Relaxed crystal structures

GdAu2Si2 (I4/mmm), relaxed in PBE:
{"group": "I4/mmm", "cell": {"a": 4.296, "c": 10.247}, "sites": [["Gd", "2a", 0, 0, 0], ["Au", "4d", 0, 0.5, 0.25], ["Si", "4e", 0, 0, 0.3872]]}

GdPt3Si (P4mm), relaxed in PBE:
{"group": "P4mm", "cell": {"a": 4.067, "c": 5.505}, "sites": [["Gd", "1b", 0.5, 0.5, 0.143], ["Pt", "1a", 0, 0, -0.0061], ["Pt", "2c", 0.5, 0, 0.6399], ["Si", "1a", 0, 0, 0.4085]]}

GdPd2Si (Pnma), relaxed in PBE:
{"group": "Pnma", "cell": {"a": 7.438, "b": 6.981, "c": 5.578}, "sites": [["Gd", "4c", 0.029, 0.25, 0.1413], ["Pd", "8d", 0.1761, 0.0521, 0.5941], ["Si", "4c", 0.3771, 0.25, 0.8567]]}

GdAu4Si2 (Cmmm), relaxed in PBE:
{"group": "Cmmm", "cell": {"a": 4.344, "b": 13.894, "c": 4.344}, "sites": [["Gd", "2a", 0, 0, 0], ["Si", "4j", 0, 0.4159, 0.5], ["Au", "4i", 0, 0.3276, 0], ["Au", "4j", 0, 0.1728, 0.5]]}

GdAu6Si2 (P4/mmm), relaxed in PBE:
{"group": "P4/mmm", "cell": {"a": 4.331, "c": 8.896}, "sites": [["Gd", "1a", 0, 0, 0], ["Si", "2h", 0.5, 0.5, 0.1307], ["Au", "4i", 0, 0.5, 0.2713], ["Au", "1b", 0, 0, 0.5], ["Au", "1d", 0.5, 0.5, 0.5]]}

GdRh3Si2 (Imma), relaxed in PBE:
{"group": "Imma", "cell": {"a": 7.189, "b": 9.662, "c": 5.57}, "sites": [["Gd", "4e", 0, 0.25, 0.71], ["Rh", "4c", 0.25, 0.25, 0.25], ["Rh", "8f", 0.2847, 0, 0], ["Si", "8h", 0, 0.0784, 0.1959]]}

GdAu6Si2 (I4/mmm), relaxed in PBE:
{"group": "I4/mmm", "cell": {"a": 4.364, "c": 17.567}, "sites": [["Gd", "2a", 0, 0, 0], ["Si", "4e", 0, 0, 0.4339], ["Au", "8g", 0, 0.5, 0.1353], ["Au", "4e", 0, 0, 0.2501]]}

GdPt2Si2 (P4/nmm), relaxed in PBE:
{"group": "P4/nmm", "origin": 2, "cell": {"a": 4.227, "c": 9.862}, "sites": [["Gd", "2c", 0.25, 0.25, 0.7453], ["Pt", "2a", 0.75, 0.25, 0], ["Pt", "2c", 0.25, 0.25, 0.3771], ["Si", "2b", 0.75, 0.25, 0.5], ["Si", "2c", 0.25, 0.25, 0.1329]]}

LaPt2Si2 (P4/nmm), no spin, relaxed in PBE:
{"group": "P4/nmm", "origin": 2, "cell": {"a": 4.331, "c": 9.869}, "sites": [["La", "2c", 0.25, 0.25, 0.7434], ["Pt", "2a", 0.75, 0.25, 0], ["Pt", "2c", 0.25, 0.25, 0.3803], ["Si", "2b", 0.75, 0.25, 0.5], ["Si", "2c", 0.25, 0.25, 0.129]]}

GdPt4Si2 (Cmmm), relaxed in PBE:
{"group": "Cmmm", "cell": {"a": 4.151, "b": 13.785, "c": 4.156}, "sites": [["Gd", "2a", 0, 0, 0], ["Si", "4j", 0, 0.4133, 0.5], ["Pt", "4i", 0, 0.3286, 0], ["Pt", "4j", 0, 0.1741, 0.5]]}

LaPt4Si2 (Cmmm), no spin, relaxed in PBE:
{"group": "Cmmm", "cell": {"a": 4.234, "b": 13.794, "c": 4.246}, "sites": [["La", "2a", 0, 0, 0], ["Si", "4j", 0, 0.4081, 0.5], ["Pt", "4i", 0, 0.3268, 0], ["Pt", "4j", 0, 0.1765, 0.5]]}
